Relaxed surfaces of Ge2TeS (R3m)

Miller indices refer to the conventional cell with roughly a = 4.0 Å, c = 20.9 Å. A slab's termination, or an adsorbate's site, needn't be the most stable one. Unless it was free, the lattice is the bulk crystal's, which may come from another functional.

A (10-14) slab (10 Ge, 5 S and 5 Te atoms), relaxed in r2SCAN+rVV10 with the first 4 atoms held:
20
Lattice="3.9742 0 0 0 8.3288 0 0 0 26.076" pbc="T T F"
Ge 0 3.806 12.874
Ge 0 7.718 13.041
Te 1.987 1.315 13.144
S 1.987 5.393 13.202
Te 1.987 5.351 7.323
Ge 0 7.982 7.433
Ge 0 3.451 7.491
S 1.987 1.126 7.555
S 0 3.177 9.921
Ge 1.987 1.584 10.02
Ge 1.987 5.504 10.117
Te 0 7.453 10.178
Te 0 3.352 15.916
Ge 1.987 5.829 16.047
Ge 1.987 1.385 16.11
S 0 7.447 16.085
S 1.987 1.094 18.534
Ge 0 7.901 18.502
Ge 0 3.542 18.697
Te 1.987 5.401 18.897

A (11-20) slab (14 Ge, 7 S and 7 Te atoms), relaxed in r2SCAN+rVV10:
28
Lattice="6.8835 0 0 2.2945 6.9506 0 0 0 26.1825" pbc="T T F"
Te 6.864 4.702 6.903
Ge 4.73 3.027 7.104
Ge 0.263 0 7.178
S 2.211 1.168 7.326
S 5.648 1.324 8.693
Ge 5.897 6.722 8.715
Ge 1.095 3.181 8.912
Te 3.416 4.74 8.921
Ge 4.613 3.316 11.064
Te 6.814 4.76 11.064
Ge 0.095 0.08 11.286
S 2.108 1.225 11.288
S 5.783 1.286 13.091
Ge 1.046 3.058 13.091
Te 3.352 4.849 13.091
Ge 5.56 6.931 13.091
Ge 0.095 0.08 14.896
S 2.108 1.225 14.894
Ge 4.613 3.316 15.119
Te 6.814 4.76 15.119
Ge 1.095 3.181 17.27
Te 3.416 4.74 17.262
S 5.648 1.324 17.49
Ge 5.897 6.722 17.467
S 2.211 1.168 18.856
Ge 0.263 0 19.004
Ge 4.73 3.027 19.079
Te 6.864 4.702 19.28

A (10-17) slab (14 Ge, 7 S and 7 Te atoms), relaxed in r2SCAN+rVV10 with the first 12 atoms held:
28
Lattice="3.9742 0 0 -1.9871 10.6209 0 0 0 29.2432" pbc="T T F"
S 1.987 4.441 11.635
Ge 0 2.825 11.749
Te 1.987 0.499 12.682
Ge 1.987 9.238 13.104
S 0 7.043 13.887
Ge 1.987 5.427 14.001
Te 0 3.102 14.935
Ge 1.987 1.22 15.356
S 1.987 9.645 16.139
Ge 0 8.029 16.254
Te 1.987 5.704 17.187
Ge 0 3.822 17.609
S 0 10.076 7.334
Ge 1.987 8.611 7.49
Te 0 5.76 8.225
Ge 1.987 4.047 9.04
S 0 1.835 9.418
Ge 1.987 0.316 9.615
Te 1.987 8.554 10.326
Ge 0 6.684 10.814
S 1.987 1.683 18.412
Ge 0 0.117 18.765
Te 0 8.348 19.329
Ge 1.987 6.448 19.831
S 0 4.23 20.26
Ge 1.987 2.774 20.608
Te 0 0.412 21.708
Ge 0 9.192 21.97

A (1 0 -1 10) slab (14 Ge, 7 S and 7 Te atoms), relaxed in r2SCAN+rVV10 with the first 12 atoms held:
28
Lattice="3.9742 0 0 0 13.4137 0 0 0 25.692" pbc="T T F"
Te 0 8.343 10.697
S 1.987 1.582 10.786
Ge 0 0.009 11.17
Ge 1.987 6.559 11.428
Te 1.987 11.287 12.48
S 0 4.526 12.569
Ge 1.987 2.952 12.953
Ge 0 9.502 13.212
Te 0 0.817 14.264
S 1.987 7.47 14.353
Ge 0 5.896 14.736
Ge 1.987 12.446 14.995
Te 0 2.426 7.266
S 1.987 9.414 7.436
Ge 0 7.998 7.827
Ge 1.987 0.848 8.262
Te 1.987 5.442 8.929
S 0 12.095 9.112
Ge 1.987 10.607 9.55
Ge 0 3.724 9.689
S 0 10.318 15.868
Te 1.987 3.762 15.976
Ge 1.987 8.738 16.412
Ge 0 1.968 16.736
S 1.987 12.864 17.666
Te 0 6.796 17.912
Ge 0 11.45 18.099
Ge 1.987 5.028 18.442
